Relaxed surfaces of LaWO3 (Pnma)

Miller indices refer to the conventional cell with roughly a = 5.9 Å, b = 8.1 Å, c = 5.6 Å. A slab's termination, or an adsorbate's site, needn't be the most stable one. Unless it was free, the lattice is the bulk crystal's, which may come from another functional.

A (100) slab (8 La, 24 O and 8 W atoms), relaxed in r2SCAN:
40
Lattice="5.5608 0 0 0 8.0322 0 0 0 26.8869" pbc="T T F"
O 3.855 4.13 8.144
O 3.769 7.937 8.223
La 2.722 1.971 8.679
W 5.487 4.041 9.137
La 2.711 6.043 9.11
O 0.177 6.076 9.099
W 5.556 8.018 9.059
O 5.181 1.985 9.214
O 1.606 0.355 10.279
O 1.67 3.634 10.258
O 4.646 4.2 10.954
O 4.545 7.809 10.958
O 2.394 6.027 11.575
La 0.101 1.991 11.73
W 2.808 4.023 11.944
W 2.783 0 11.976
O 3.251 2.012 12.208
La 0.026 6.059 12.247
O 1.148 0.338 13.241
O 1.155 3.713 13.19
O 3.928 4.354 13.646
O 3.935 7.729 13.697
La 2.806 2.043 14.64
O 0.471 6.028 14.679
W 0.028 0.007 14.943
W 0.003 4.016 14.911
La 2.881 6.007 15.157
O 5.174 2.01 15.312
O 1.866 0.184 15.933
O 1.765 3.793 15.929
O 4.386 4.371 16.608
O 4.451 7.651 16.629
O 2.401 6.001 17.672
W 2.707 0.025 17.75
La 5.491 2.026 17.777
O 2.957 2.06 17.787
W 2.775 4.002 17.828
La 5.503 5.987 18.208
O 1.074 0.113 18.742
O 0.988 3.921 18.664

A (010) slab (8 La, 24 O and 8 W atoms, net moment 0.8 μB), relaxed in r2SCAN with the first 14 atoms held:
40
Lattice="5.5608 0 0 0 5.8852 0 0 0 30.0609" pbc="T T F"
W 2.78 0 12.201
W 0 2.943 12.201
O 1.108 1.21 12.565
O 1.673 4.152 12.565
O 3.279 0.182 14.209
La 2.708 2.608 14.209
O 5.062 3.125 14.209
La 0.073 5.55 14.209
O 1.108 1.21 15.852
O 1.673 4.152 15.852
W 2.78 0 16.217
W 0 2.943 16.217
O 3.888 1.733 16.581
O 4.453 4.676 16.581
O 1.451 1.754 8.124
O 1.33 4.697 8.122
W 2.711 0.292 8.323
W 0.072 3.234 8.321
O 4.158 1.691 8.476
O 4.185 4.635 8.477
La 5.5 0.28 10.056
La 2.842 3.221 10.054
O 0.454 2.716 10.229
O 2.324 5.657 10.229
O 3.874 1.743 11.794
O 4.467 4.686 11.795
La 5.496 0.35 18.185
O 0.496 2.763 18.245
La 2.847 3.29 18.183
O 2.278 5.697 18.235
O 3.878 1.75 19.86
O 4.468 4.704 19.866
W 2.782 0.009 20.247
W 0 2.954 20.266
O 1.099 1.209 20.612
O 1.694 4.145 20.629
La 2.863 2.562 22.119
La 5.547 5.53 22.139
O 3.344 0.272 22.249
O 5.059 3.262 22.288

A (001) slab (8 La, 24 O and 8 W atoms), relaxed in r2SCAN:
40
Lattice="5.8852 0 0 0 8.0322 0 0 0 26.1965" pbc="T T F"
O 4.692 0.138 8.154
O 4.692 3.878 8.154
La 0.149 2.009 8.679
O 2.979 6.024 8.764
W 2.888 4.028 8.896
W 2.888 8.021 8.897
La 5.519 6.025 9.047
O 2.706 2.008 9.196
O 1.266 4.265 10.07
O 1.267 7.783 10.071
O 4.155 4.402 10.767
O 4.156 7.644 10.767
O 5.703 2.008 11.082
W 0.049 0.034 11.697
La 3.282 2.008 11.703
W 0.049 3.981 11.697
La 2.686 6.024 11.689
O 0.245 6.024 12.115
O 1.786 0.402 12.833
O 1.786 3.614 12.833
O 4.728 0.402 13.363
O 4.729 3.614 13.363
O 3.188 6.024 14.081
W 2.992 0.035 14.5
La 0.339 2.008 14.493
W 2.992 3.982 14.5
La 5.629 6.025 14.507
O 2.76 2.008 15.115
O 1.213 4.404 15.429
O 1.212 7.646 15.429
O 4.21 4.265 16.125
O 4.209 7.784 16.126
O 5.649 2.008 17
La 2.576 6.023 17.15
W 5.831 4.027 17.299
W 5.831 8.02 17.3
O 0.036 6.024 17.432
La 3.091 2.007 17.518
O 1.749 0.138 18.043
O 1.75 3.878 18.042

A (121) slab (16 La, 48 O and 16 W atoms, net moment 4 μB), relaxed in r2SCAN:
80
Lattice="8.0968 0 0 -0.4586 11.3958 0 0 0 26.7013" pbc="T T F"
O 1.364 11.369 7.971
O 5.835 3.141 8.171
O 1.745 5.402 8.17
O 6.048 8.98 8.24
La 3.862 4.508 8.847
O 3.888 7.161 8.789
La 7.846 4.445 8.906
W 1.953 7.183 9.004
W 2.162 1.354 9.055
W 6.203 1.534 9.137
W 5.911 7.09 9.084
La -0.142 9.775 9.125
O 4.162 0.999 9.227
O 0.188 1.971 9.242
La 4.164 9.898 9.2
O -0.088 7.136 9.54
O 2.053 8.804 10.201
O 2.604 2.962 10.302
O 5.721 5.385 10.28
O 6.209 11.2 10.288
O 2.433 5.928 10.806
O 5.452 8.354 10.763
O 1.955 0.352 10.871
O 6.013 2.33 10.971
O 0.103 4.297 11.347
La 0.054 1.547 11.804
La 3.966 1.514 11.877
W 2.11 4.212 11.887
W 6.187 4.209 11.891
O -0.116 9.454 11.879
W 1.907 9.948 11.9
W 5.97 9.949 11.925
O 3.941 10.44 11.921
La 0.267 6.988 11.991
La 4.202 6.88 12.119
O 4.144 4.174 12.398
O 6.385 5.972 12.997
O 1.879 2.539 13.144
O 2.333 8.261 13.063
O 6.891 0.082 13.258
O 1.664 5.506 13.444
O 6.676 3.049 13.558
O 5.763 8.723 13.638
O 1.712 11.013 13.704
O 4.411 1.414 14.304
La 3.895 10.104 14.582
La -0.267 9.996 14.711
W 2.368 1.379 14.81
W 6.446 1.376 14.814
La 4.59 4.075 14.825
O 4.156 6.544 14.78
W 2.126 7.036 14.776
W 6.19 7.036 14.802
O 0.116 7.53 14.822
La 0.404 4.041 14.897
O 0.356 1.292 15.355
O 2.542 3.258 15.73
O 6.6 5.236 15.831
O 2.645 8.63 15.938
O 5.663 11.057 15.895
O 2.835 0.204 16.422
O 5.951 2.626 16.399
O 1.888 5.785 16.413
O 6.044 8.18 16.501
O 0.088 9.848 17.162
O 0.271 3.617 17.459
O 4.393 4.589 17.474
La 3.932 7.086 17.501
W 2.352 4.054 17.565
W 6.393 4.234 17.646
La 0.142 7.209 17.577
W 2.186 9.894 17.617
W 6.144 9.801 17.697
La 0.709 1.143 17.796
La 4.694 1.08 17.854
O 4.209 9.823 17.912
O 6.81 0.187 18.532
O 2.72 2.447 18.531
O 2.049 8.004 18.461
O 6.733 5.616 18.731

A (101) slab (12 La, 36 O and 12 W atoms), relaxed in r2SCAN with the first 20 atoms held:
60
Lattice="8.0322 0 0 0 8.0968 0 0 0 26.515" pbc="T T F"
La 6.024 3.783 11.862
La 6.024 7.932 11.968
O 0.365 5.23 12.119
O 3.652 5.23 12.119
O 4.381 1.95 12.17
O 7.668 1.95 12.17
La 2.008 7.345 12.322
La 2.008 3.396 12.428
O 2.008 1.241 13.678
O 4.381 7.52 13.781
O 7.668 7.52 13.781
O 6.024 5.025 13.929
W 0 1.451 14.166
W 4.016 1.451 14.166
W 0 5.499 14.166
W 4.016 5.499 14.166
O 2.008 5.974 14.403
O 0.365 3.479 14.551
O 3.652 3.479 14.551
O 6.024 1.661 14.653
La 5.926 0.218 7.855
O 3.548 1.269 8.113
O 0.532 1.41 8.098
La 6.093 4.61 8.068
O 4.519 6.416 8.152
O 7.498 6.553 8.211
La 2.091 3.231 8.252
La 1.942 7.582 8.358
O 2.004 5.383 9.624
O 4.4 3.697 9.654
O 7.654 3.71 9.731
O 6.029 1.239 9.919
W 0.012 1.683 10.109
W 4.01 1.664 10.121
W 3.996 5.735 10.091
W 0.013 5.752 10.1
O 2.011 2.119 10.394
O 3.643 7.744 10.532
O 0.389 7.764 10.521
O 6.02 5.93 10.625
O 0.187 0.763 16.069
O 3.841 0.887 16.095
La 6.062 3.603 16.147
O 4.111 5.668 16.203
O 7.461 5.666 16.168
La 6.018 7.661 16.183
La 2.089 3.598 16.443
La 2.088 7.467 16.481
W 0.052 1.529 17.918
O 6.091 1.522 17.897
O 0.002 3.512 17.906
O 2.071 1.6 17.967
W 4.107 1.553 17.97
O 4.167 3.532 18.017
O 2.065 5.532 18.042
W 0.046 5.604 18.088
W 4.215 5.596 18.168
O 0.111 7.581 18.21
O 4.116 7.591 18.188
O 6.096 5.595 18.365

A (021) slab (16 La, 48 O and 16 W atoms), relaxed in r2SCAN:
80
Lattice="5.8852 0 0 0 13.7189 0 0 0 29.7075" pbc="T T F"
O 0.033 1.053 7.903
O 4.397 10.408 8.94
O 1.111 10.866 8.854
W 0.04 2.298 9.162
La 5.638 12.65 9.185
La 0.412 5.966 9.256
W 5.84 9.306 9.292
O 2.637 5.461 9.501
O 1.563 8.197 9.7
O 4.724 7.745 9.993
O 1.607 1.799 10.359
O 4.677 1.4 10.523
O 5.713 3.961 10.466
La 2.659 10.562 10.632
W 2.943 0.196 10.725
La 3.213 3.612 10.758
W 2.928 7.087 10.756
O 0.331 9.956 11.221
O 1.239 12.832 11.164
O 4.212 12.411 11.409
O 1.202 6.338 11.695
O 4.136 5.882 12
O 3.148 8.632 12.139
W 5.878 4.777 12.375
W 0.017 11.655 12.371
La 0.316 1.427 12.488
La 5.54 8.116 12.523
O 2.747 0.928 12.751
O 1.738 3.723 12.792
O 4.658 3.284 13.119
O 1.719 10.99 13.387
O 4.684 10.523 13.652
O 5.719 13.164 13.773
W 2.953 2.559 14.025
La 2.612 5.995 13.969
W 2.946 9.414 14.029
La 3.272 12.751 14.089
O 0.166 5.587 14.286
O 1.249 8.273 14.435
O 4.142 7.812 14.725
O 1.199 1.886 14.982
O 4.191 1.425 15.272
O 3.109 4.111 15.422
La 0.329 10.666 15.618
W 0.003 0.283 15.678
La 5.554 3.702 15.738
W 0.011 7.139 15.683
O 2.776 10.252 15.934
O 1.741 12.894 16.055
O 4.662 12.426 16.321
O 1.715 6.414 16.588
O 4.681 5.975 16.915
O 5.69 8.769 16.956
La 2.598 1.582 17.184
La 3.258 8.271 17.219
W 2.935 4.92 17.333
W 2.96 11.762 17.337
O 0.206 1.065 17.569
O 1.194 3.816 17.708
O 4.145 3.36 18.013
O 1.27 11.006 18.299
O 4.181 10.585 18.544
O 3.274 13.461 18.487
La 0.271 6.085 18.949
W 5.871 2.61 18.951
W 0.001 9.502 18.982
La 5.601 12.854 19.076
O 2.771 5.737 19.241
O 1.734 8.297 19.185
O 4.549 7.899 19.349
O 1.782 1.953 19.715
O 4.506 1.501 20.008
O 5.579 4.237 20.206
W 2.897 0.392 20.415
La 3.354 3.732 20.451
W 2.983 7.4 20.546
La 2.695 10.766 20.522
O 1.454 13.008 20.767
O 4.054 12.551 20.853
O 2.975 8.645 21.805

A (210) slab (16 La, 48 O and 16 W atoms), relaxed in r2SCAN:
80
Lattice="5.5608 0 0 0 17.1085 0 0 0 26.6921" pbc="T T F"
La 0.305 10.979 8.145
O 0.23 13.223 8.205
O 4.551 9.096 8.412
O 3.934 0.475 8.474
La 2.745 2.761 8.595
O 2.903 11.503 8.647
W 2.277 13.515 8.613
O 5.001 2.84 8.914
W 2.808 9.54 9.176
W 5.45 0.951 9.385
O 1.849 4.667 9.462
O 3.918 14.251 9.518
O 4.54 5.723 9.807
O 2.557 7.723 9.971
W 0.391 14.181 9.955
O 0.302 16.169 9.986
La 0.068 7.726 10.067
O 1.237 10.132 10.267
La 2.855 16.191 10.299
O 1.58 1.682 10.372
W 2.833 5.813 10.692
La 0.066 3.871 11.033
O 3.876 9.976 10.987
O 4.551 1.381 11.137
O 5.432 12.543 11.089
La 2.967 12.39 11.241
O 3.278 4.017 11.628
W 0.073 10.596 11.84
O 1.573 14.456 11.812
O 1.192 6.008 11.899
W 2.781 2.05 12.084
O 3.842 6.664 12.271
O 4.344 15.312 12.283
O 0.313 8.653 12.539
O 2.329 0.153 12.639
La 2.8 8.743 12.758
O 1.642 11.245 12.986
La 5.462 0.161 13.069
O 1.139 2.825 13.105
W 0.009 6.795 13.415
O 4.428 11.076 13.449
W 2.663 15.394 13.415
La 0.038 13.471 13.566
O 3.899 2.291 13.801
La 2.763 4.882 13.892
O 3.156 13.531 14.064
O 5.187 5.007 14.388
O 1.696 6.991 14.597
W 2.815 11.604 14.642
O 0.915 15.442 14.588
W 5.546 3.022 14.828
O 4.424 7.622 14.913
O 2.518 9.576 14.993
O 3.833 16.166 14.974
La 0.068 9.797 15.205
O 0.394 1.028 15.351
O 1.079 12.406 15.473
O 1.769 3.662 15.726
La 2.773 1.125 15.863
W 2.764 7.886 16.153
O 4.018 11.877 16.235
W 5.514 16.244 16.228
O 4.318 3.369 16.526
La 2.806 14.314 16.565
La 5.464 6.074 16.693
O 2.987 5.977 16.869
O 5.149 14.309 16.939
O 1.668 16.34 17.039
O 0.909 8.108 17.092
O 1.316 10.63 17.138
W 0.132 12.281 17.348
O 4.52 0.29 17.448
W 2.582 4.125 17.493
O 3.881 8.864 17.613
O 2.159 2.217 17.957
La 5.455 2.221 18.229
O 1.685 13.021 18.225
W 5.556 9.686 18.267
O 1.076 4.612 18.409
La 2.896 11.059 18.712

A (111) slab (12 La, 36 O and 12 W atoms, net moment 2 μB), relaxed in r2SCAN with the first 23 atoms held:
60
Lattice="8.0968 0 0 3.8191 8.9919 0 0 0 27.0215" pbc="T T F"
O 9.761 7.954 11.431
O 4.396 1.361 11.941
O 9.966 5.021 11.98
W 2.368 0.862 12.121
W 6.417 0.862 12.121
O 0.34 0.363 12.302
O 6.686 5.695 12.262
O 6.891 2.763 12.812
La 4.571 7.072 13.182
La 8.52 7.025 13.277
O 4.396 4.297 13.419
O 2.158 2.437 13.459
O 6.686 8.632 13.74
W 2.368 4.45 13.927
W 6.417 4.45 13.927
O 6.147 0.268 14.113
O 8.437 4.602 14.435
O 10.675 6.463 14.394
La 4.314 1.875 14.577
La 8.262 1.827 14.671
O 5.942 6.137 15.041
O 6.147 3.204 15.591
O 4.396 8.536 15.552
O 2.257 0.635 8.365
W 2.209 2.52 8.796
O 8.247 2.634 8.75
O 4.269 2.397 8.894
W 6.275 2.659 8.913
O 10.416 7.515 8.856
O 6.052 4.591 9.071
O 2.271 4.525 9.363
La 8.152 8.771 9.5
La 4.292 8.697 9.581
O 6.471 1.097 9.955
O 8.187 6.214 9.963
W 6.228 6.139 10.164
W 10.184 6.234 10.21
O 4.176 6.29 10.681
O 1.963 2.319 10.756
La 4.086 3.722 11.034
La 8.151 3.825 11.028
O 6.337 8.091 11.021
W 6.403 8.017 15.737
W 10.464 8.014 15.768
O 2.804 3.832 15.866
O 8.434 7.527 16.024
O 3.119 0.935 16.332
La 8.924 5.2 16.832
O 6.407 0.624 17.004
O 8.71 2.423 17.034
La 4.859 5.321 17.07
O 2.908 6.832 17.381
W 2.639 2.708 17.547
W 6.595 2.609 17.582
O 4.574 2.765 17.827
O 6.956 4.608 17.815
O 6.087 7.514 17.75
La 0.534 0.059 18.082
La 4.306 0.092 18.149
O 2.405 1.271 18.896

A (010) slab (32 La, 96 O and 32 W atoms), relaxed in r2SCAN:
160
Lattice="8.0968 0 0 -0.9172 16.1677 0 0 0 31.7044" pbc="T T F"
O 5.974 6.894 7.814
O 4.793 10.184 7.793
O 1.301 10.518 7.788
La 3.985 7.992 8.026
O 1.181 13.503 8.011
La -0.131 7.88 8.122
La 3.207 12.004 8.149
La -0.565 12.069 8.192
O 3.787 5.878 9.513
O 2 8.153 9.539
O 7.401 9.82 9.503
O 6.03 4.071 9.605
O 5.544 12.177 9.622
W 1.821 6.071 9.685
O 7.975 2.019 9.793
W 5.749 6.078 9.754
W 1.343 10.073 9.841
W 5.38 10.167 9.823
O 3.191 13.816 9.768
W 5.226 14.195 9.753
W 1.191 14.255 9.826
O 1.185 16.152 9.777
W 1.863 2.057 10.001
W 6.01 2.2 9.965
O 1.711 4.043 10.034
O -0.238 6.449 10.132
O 7.257 14.281 10.1
O 4.015 2.176 10.192
O 5.254 8.098 10.212
O 3.348 10.543 10.229
O 5.911 0.083 10.297
O 0.911 12.094 10.305
La 7.817 4.282 11.624
La 3.976 0.114 11.721
La 7.952 0.094 11.676
La 3.683 4.182 11.71
O 5.649 5.593 11.774
O 2.213 6.205 11.762
O 1.201 9.583 11.846
O 5.92 10.334 11.824
O 1.479 14.329 11.849
O 1.885 1.42 11.894
O 6.593 2.15 11.906
La 7.278 8.225 11.89
La 3.349 8.323 11.889
La 3.066 12.342 11.95
La 7.158 12.419 11.95
O 5.02 13.794 11.856
O 1.478 3.96 13.373
O -0.301 6.373 13.432
O 3.992 2.4 13.455
O 5.227 8.033 13.477
O 3.462 10.455 13.497
O 0.928 12.076 13.537
O 7.269 14.553 13.517
O 4.723 16.121 13.565
W 1.706 6.008 13.774
W 5.772 6.025 13.792
W 1.432 10.082 13.849
W 5.482 10.09 13.846
W 1.977 1.983 13.856
W 5.992 1.974 13.857
W 1.187 14.118 13.897
W 5.255 14.153 13.885
O 6.258 4.037 14.135
O 3.74 5.661 14.132
O 1.945 8.072 14.162
O 7.503 9.682 14.196
O 5.775 12.133 14.236
O 3.22 13.718 14.232
O -0.067 1.614 14.252
O 1.476 16.151 14.278
La -0.026 3.73 15.775
La 4.135 3.852 15.767
O 1.269 5.796 15.788
O 5.939 6.46 15.803
La 3.787 7.771 15.83
O 5.031 9.844 15.844
O 1.679 10.585 15.844
O 5.49 1.76 15.86
O 2.137 2.501 15.859
La -0.165 7.873 15.852
La -0.485 11.814 15.928
La 3.676 11.936 15.937
O 0.81 13.88 15.915
O 5.48 14.543 15.901
La 3.328 15.855 15.873
La -0.624 15.957 15.851
O 1.934 8.067 17.426
O 7.962 1.598 17.507
O 6.234 4.05 17.467
O 3.678 5.634 17.471
O -0.526 9.698 17.451
O 1.486 16.156 17.542
O 5.799 12.12 17.568
O 3.281 13.745 17.572
W 1.646 6.035 17.807
W 5.713 6.07 17.818
W 1.518 10.067 17.847
W 5.533 10.058 17.847
W 1.891 1.999 17.855
W 5.94 2.006 17.858
W 1.247 14.091 17.929
W 5.313 14.108 17.911
O 5.182 8.037 18.139
O 3.92 2.371 18.207
O 1.387 3.992 18.167
O 7.728 6.47 18.186
O 3.533 10.484 18.249
O 4.768 16.117 18.226
O 1.019 12.044 18.331
O -0.76 14.456 18.271
La 7.737 0.141 19.814
La 3.807 0.239 19.814
La 3.525 4.258 19.754
La 7.617 4.335 19.753
O 5.479 5.71 19.848
O 1.426 9.504 19.81
O 6.135 10.234 19.797
O 1.659 1.499 19.858
O 6.379 2.25 19.879
O 1.937 6.245 19.854
O 5.189 13.677 19.93
O 1.755 14.289 19.942
La 3.517 8.199 19.982
La 7.493 8.177 20.028
La 3.224 12.266 19.993
La 7.358 12.366 20.079
O 1.369 4.01 21.399
O 5.452 8.167 21.407
O 5.712 0.014 21.492
O 3.806 2.459 21.475
O 3.556 10.26 21.512
O 7.715 6.197 21.604
O -0.697 14.533 21.571
W 1.403 10.141 21.703
W 5.55 10.284 21.738
O 1.252 12.127 21.67
W 1.802 1.99 21.862
W 5.839 2.083 21.881
O 3.65 5.732 21.936
W 1.649 6.171 21.878
O 1.643 8.068 21.926
O 7.516 10.102 21.911
W 5.29 14.162 21.95
W 5.685 6.111 21.951
W 1.362 14.155 22.019
O 6.002 4.093 22.081
O 5.571 12.155 22.098
O 2.459 0.069 22.165
O 7.86 1.736 22.2
O 3.328 13.962 22.19
La -0.107 3.985 23.512
La 3.665 3.92 23.554
La -0.59 15.964 23.581
O 1.64 5.419 23.692
La 3.526 16.076 23.677
O 5.251 2.1 23.911
O 1.76 2.434 23.915
O 5.515 14.978 23.889
